Relaxed surfaces of HfOs (Pm-3m)

Miller indices refer to the conventional cell with roughly a = 3.2 Å. A slab's termination, or an adsorbate's site, needn't be the most stable one. Unless it was free, the lattice is the bulk crystal's, which may come from another functional.

A (110) slab (4 Hf and 4 Os atoms), relaxed in RPBE:
8
Lattice="3.2788 0 0 0 4.6369 0 0 0 21.9554" pbc="T T F"
Hf 0 0 7.5
Os 1.639 2.318 7.644
Os 1.639 0 9.821
Hf 0 2.318 9.798
Os 1.639 2.318 12.134
Hf 0 0 12.158
Os 1.639 0 14.311
Hf 0 2.318 14.456

A (110) slab with N added as an adsorbate (8 Hf, 1 N and 8 Os atoms), relaxed in RPBE with the first 8 atoms held:
17
Lattice="3.2788 4.6369 0 -3.2788 4.6369 0 0 0 21.9554" pbc="T T F"
Hf 0 0 6.25
Hf 0 4.637 6.25
Os -1.639 2.318 6.394
Os 1.639 2.318 6.394
Hf 0 2.318 8.548
Hf 0 6.955 8.548
Os -1.639 4.637 8.571
Os 1.639 4.637 8.571
Hf 0 4.637 10.826
Hf 0 0 10.895
Os -1.639 2.318 10.976
Os 1.639 2.318 10.976
Os -1.267 4.637 13.176
Os 1.267 4.637 13.176
Hf 0 2.139 13.291
Hf 0 7.135 13.291
N 0 0 13.433

A (110) slab with N added as an adsorbate (8 Hf, 1 N and 8 Os atoms), relaxed in RPBE with the first 8 atoms held:
17
Lattice="3.2788 4.6369 0 -3.2788 4.6369 0 0 0 21.9554" pbc="T T F"
Hf 0 0 6.25
Hf 0 4.637 6.25
Os -1.639 2.318 6.394
Os 1.639 2.318 6.394
Hf 0 2.318 8.548
Hf 0 6.955 8.548
Os -1.639 4.637 8.571
Os 1.639 4.637 8.571
Os -1.639 2.325 10.888
Hf 0.005 4.631 10.907
Hf 3.274 4.631 10.907
Os -1.639 6.918 10.858
Os 1.639 4.545 13.004
Os -1.639 4.653 13.123
Hf 0.022 2.284 13.282
Hf -0.022 6.921 13.282
N -1.639 3.094 14.288

A (110) slab (8 Hf and 8 Os atoms), relaxed in RPBE with the first 8 atoms held:
16
Lattice="3.2788 4.6369 0 -3.2788 4.6369 0 0 0 21.9554" pbc="T T F"
Hf 0 0 6.25
Hf 0 4.637 6.25
Os -1.639 2.318 6.394
Os 1.639 2.318 6.394
Hf 0 2.318 8.548
Hf 0 6.955 8.548
Os -1.639 4.637 8.571
Os 1.639 4.637 8.571
Hf 0 0 10.911
Os -1.639 2.318 10.885
Os 1.639 2.318 10.885
Hf 0 4.637 10.911
Os -1.639 4.637 13.063
Os 1.639 4.637 13.063
Hf 0 2.318 13.201
Hf 0 6.955 13.201
